Relaxed structures: R-3m HgIn(01-12) on Pm-3m NdB6(111)

7 cells of HgIn(01-12) on 4 of NdB6(111), with [21-3-2] along [1-21]; the film is strained by +0.0% and −4.8% in the plane and +3.0% along its normal. The learned potential PET-MAD placed the film on the substrate, for up to three pairs of terminations. DFT then relaxed up to 6 Å on each side of the interface, with the rest of the substrate held and the rest of the film rigid, and the same atoms of each slab alone.

The interface (120 B, 35 Hg, 35 In and 20 Nd atoms), relaxed in r2SCAN+rVV10:
210
Lattice="0 10.1023 0 -11.6651 0 0 0 0 38.4" pbc="T T F"
B -10.859 0.465 6.749
B -5.026 0.465 6.749
B -7.942 5.516 6.749
B -2.11 5.516 6.749
B -6.637 0.463 6.755
B -0.804 0.463 6.755
B -8.746 4.123 6.751
B -2.914 4.123 6.751
B -9.553 5.514 6.755
B -3.721 5.514 6.755
B -11.662 9.175 6.751
B -5.83 9.175 6.751
Nd -5.84 3.367 7.165
Nd -0.007 3.367 7.165
Nd -8.756 8.418 7.165
Nd -2.923 8.418 7.165
B -9.606 1.19 7.494
B -7.89 1.189 7.495
B -3.774 1.19 7.494
B -2.057 1.189 7.495
B -8.748 2.672 7.49
B -2.916 2.672 7.49
B -10.806 6.24 7.495
B -6.69 6.241 7.494
B -4.973 6.24 7.495
B -0.857 6.241 7.494
B -5.832 7.724 7.49
B 0 7.724 7.49
B -8.749 0.687 8.976
B -2.917 0.687 8.976
B -9.615 2.186 8.973
B -7.885 2.185 8.975
B -3.783 2.186 8.973
B -2.053 2.185 8.975
B -5.833 5.738 8.976
B -0.001 5.738 8.976
B -10.801 7.236 8.975
B -6.699 7.237 8.973
B -4.969 7.236 8.975
B -0.867 7.237 8.973
Nd -8.746 5.046 9.529
Nd -2.914 5.046 9.529
Nd -11.663 10.098 9.529
Nd -5.83 10.098 9.529
B -10.789 2.863 9.952
B -6.712 2.863 9.954
B -4.957 2.863 9.952
B -0.879 2.863 9.954
B -5.835 4.383 9.955
B -0.003 4.383 9.955
B -9.628 7.915 9.954
B -7.873 7.914 9.952
B -3.795 7.915 9.954
B -2.041 7.914 9.952
B -8.752 9.434 9.955
B -2.919 9.434 9.955
B -5.832 2.361 11.396
B 0.001 2.361 11.396
B -10.793 3.872 11.395
B -6.706 3.873 11.396
B -4.96 3.872 11.395
B -0.874 3.873 11.396
B -8.748 7.412 11.396
B -2.916 7.412 11.396
B -9.622 8.924 11.396
B -7.877 8.923 11.395
B -3.79 8.924 11.396
B -2.044 8.923 11.395
Nd -8.749 1.684 11.915
Nd -2.916 1.684 11.915
Nd -5.833 6.735 11.915
Nd 0 6.735 11.915
B -5.838 1.01 12.359
B -0.003 1.009 12.361
B -9.625 4.542 12.365
B -7.871 4.543 12.366
B -3.794 4.542 12.368
B -2.04 4.544 12.369
B -8.748 6.066 12.366
B -2.918 6.066 12.368
B -10.791 9.591 12.364
B -6.71 9.589 12.362
B -4.958 9.591 12.365
B -0.878 9.588 12.363
B -10.798 0.497 13.79
B -6.716 0.497 13.788
B -4.964 0.505 13.786
B -0.882 0.496 13.79
B -8.75 4.026 13.79
B -2.914 4.029 13.795
B -9.627 5.548 13.794
B -3.796 5.549 13.798
B -7.873 5.554 13.798
B -2.043 5.557 13.799
B -5.834 9.076 13.792
B -0.003 9.074 13.793
Nd -5.85 3.36 14.325
Nd -0.006 3.358 14.303
Nd -2.922 8.419 14.335
Nd -8.743 8.395 14.364
B -7.887 1.16 14.749
B -3.803 1.174 14.748
B -9.64 1.166 14.754
B -2.047 1.164 14.752
B -8.76 2.681 14.753
B -2.915 2.686 14.761
B -10.79 6.209 14.764
B -6.711 6.216 14.774
B -4.959 6.211 14.769
B -0.876 6.216 14.773
B -11.658 7.733 14.769
B -5.823 7.737 14.773
B -8.769 0.645 16.192
B -2.933 0.641 16.184
B -9.635 2.162 16.209
B -7.894 2.163 16.199
B -3.8 2.163 16.204
B -2.06 2.159 16.211
B -5.839 5.711 16.224
B -0.001 5.702 16.216
B -10.769 7.21 16.211
B -6.695 7.236 16.223
B -4.95 7.21 16.221
B -0.855 7.227 16.227
Nd -5.828 0.018 16.588
Nd -8.742 5.033 16.609
Nd -2.896 5.052 16.632
Nd -11.657 10.096 16.623
B -10.869 2.843 17.049
B -5.038 2.849 17.033
B -6.688 2.86 17.067
B -0.846 2.854 17.074
B -5.84 4.295 17.061
B -0.018 4.288 17.055
B -9.549 7.883 17.098
B -3.727 7.87 17.108
B -2.081 7.931 17.052
B -7.876 7.971 17.097
B -8.78 9.37 17.096
B -2.942 9.352 17.064
In -8.038 2.713 19.369
Hg -2.256 2.837 19.427
In -4.82 4.041 19.445
Hg -10.511 4.181 19.417
In -9.738 7.022 19.442
In -3.121 9.975 19.399
Hg -3.919 6.905 19.504
In -6.52 8.317 19.487
Hg -9.021 10.025 19.472
Hg -0.572 8.546 19.598
Hg -5.686 1.113 19.796
In -11.512 1.383 19.873
Hg -7.271 5.532 19.888
In -1.284 5.685 19.932
Hg -3.093 8.649 22.159
In -8.891 8.718 22.178
Hg -4.652 2.954 22.386
In -10.482 3.082 22.444
Hg -8.06 1.507 22.495
In -2.223 1.402 22.579
Hg -1.426 4.363 22.649
In -3.945 5.833 22.593
Hg -9.692 5.911 22.569
Hg -6.412 7.325 22.561
In -5.539 0.08 22.71
Hg -11.304 0.15 22.682
In -7.189 4.361 22.7
In -0.544 7.362 22.654
In -7.721 0.612 25.507
Hg -1.888 0.612 25.507
Hg -10.22 2.055 25.507
In -4.388 2.055 25.507
Hg -6.888 3.498 25.507
In -1.055 3.498 25.507
In -9.387 4.942 25.507
Hg -3.555 4.942 25.507
In -6.054 6.385 25.507
Hg -0.222 6.385 25.507
Hg -8.554 7.828 25.507
In -2.721 7.828 25.507
In -11.054 9.271 25.507
Hg -5.221 9.271 25.507
In -9.799 1.131 28.337
In -6.466 2.574 28.337
In -3.133 4.017 28.337
In -11.466 5.461 28.337
In -8.133 6.904 28.337
In -4.8 8.347 28.337
In -1.467 9.79 28.337
Hg -3.971 1.156 28.455
Hg -0.638 2.599 28.455
Hg -8.97 4.042 28.455
Hg -5.638 5.485 28.455
Hg -2.305 6.928 28.455
Hg -10.637 8.372 28.455
Hg -7.304 9.815 28.455
In -0.267 1.158 31.126
In -8.599 2.602 31.126
In -5.266 4.045 31.126
In -1.933 5.488 31.126
In -10.266 6.931 31.126
In -6.933 8.374 31.126
In -3.6 9.818 31.126
Hg -6.099 1.166 31.529
Hg -2.766 2.61 31.529
Hg -11.099 4.053 31.529
Hg -7.766 5.496 31.529
Hg -4.433 6.939 31.529
Hg -1.1 8.382 31.529
Hg -9.432 9.825 31.529

The strained slab of R-3m HgIn(01-12) alone (35 Hg and 35 In atoms), relaxed in r2SCAN+rVV10:
70
Lattice="0 10.1023 0 -11.6651 0 0 0 0 25.6" pbc="T T F"
Hg -5.529 1.197 6.844
Hg -2.194 2.634 6.839
Hg -10.531 4.085 6.834
Hg -7.192 5.52 6.848
Hg -3.866 6.97 6.833
Hg -8.865 9.851 6.834
Hg -0.527 8.41 6.853
In -11.358 1.196 7.02
In -8.034 2.634 7.013
In -4.689 4.081 7.015
In -1.368 5.523 7.015
In -9.69 6.964 7.01
In -6.365 8.41 7.017
In -3.029 9.851 7.011
Hg -7.873 1.243 9.813
Hg -4.543 2.689 9.816
Hg -1.206 4.13 9.814
Hg -9.541 5.575 9.812
Hg -6.206 7.016 9.817
Hg -2.874 8.46 9.813
Hg -11.206 9.905 9.82
In -2.043 1.25 9.948
In -10.37 2.693 9.947
In -7.043 4.135 9.95
In -3.705 5.579 9.947
In -0.375 7.022 9.95
In -8.706 8.465 9.947
In -5.373 9.908 9.947
In -7.492 0.346 12.823
Hg -1.66 0.346 12.823
Hg -9.992 1.79 12.823
In -4.159 1.79 12.823
Hg -6.659 3.233 12.823
In -0.826 3.233 12.823
In -9.159 4.676 12.823
Hg -3.326 4.676 12.823
Hg -11.658 6.119 12.823
In -5.826 6.119 12.823
Hg -8.325 7.562 12.823
In -2.493 7.562 12.823
In -10.825 9.005 12.823
Hg -4.992 9.005 12.823
In -9.571 0.865 15.653
In -6.238 2.308 15.653
In -2.905 3.752 15.653
In -11.237 5.195 15.653
In -7.904 6.638 15.653
In -4.571 8.081 15.653
In -1.238 9.524 15.653
Hg -3.743 0.89 15.772
Hg -0.41 2.333 15.772
Hg -8.742 3.776 15.772
Hg -5.409 5.22 15.772
Hg -2.076 6.663 15.772
Hg -10.408 8.106 15.772
Hg -7.075 9.549 15.772
In -0.038 0.893 18.443
In -8.371 2.336 18.443
In -5.038 3.779 18.443
In -1.705 5.222 18.443
In -10.037 6.665 18.443
In -6.704 8.108 18.443
In -3.371 9.552 18.443
Hg -5.871 0.901 18.846
Hg -2.538 2.344 18.846
Hg -10.87 3.787 18.846
Hg -7.537 5.23 18.846
Hg -4.204 6.673 18.846
Hg -0.871 8.117 18.846
Hg -9.204 9.56 18.846
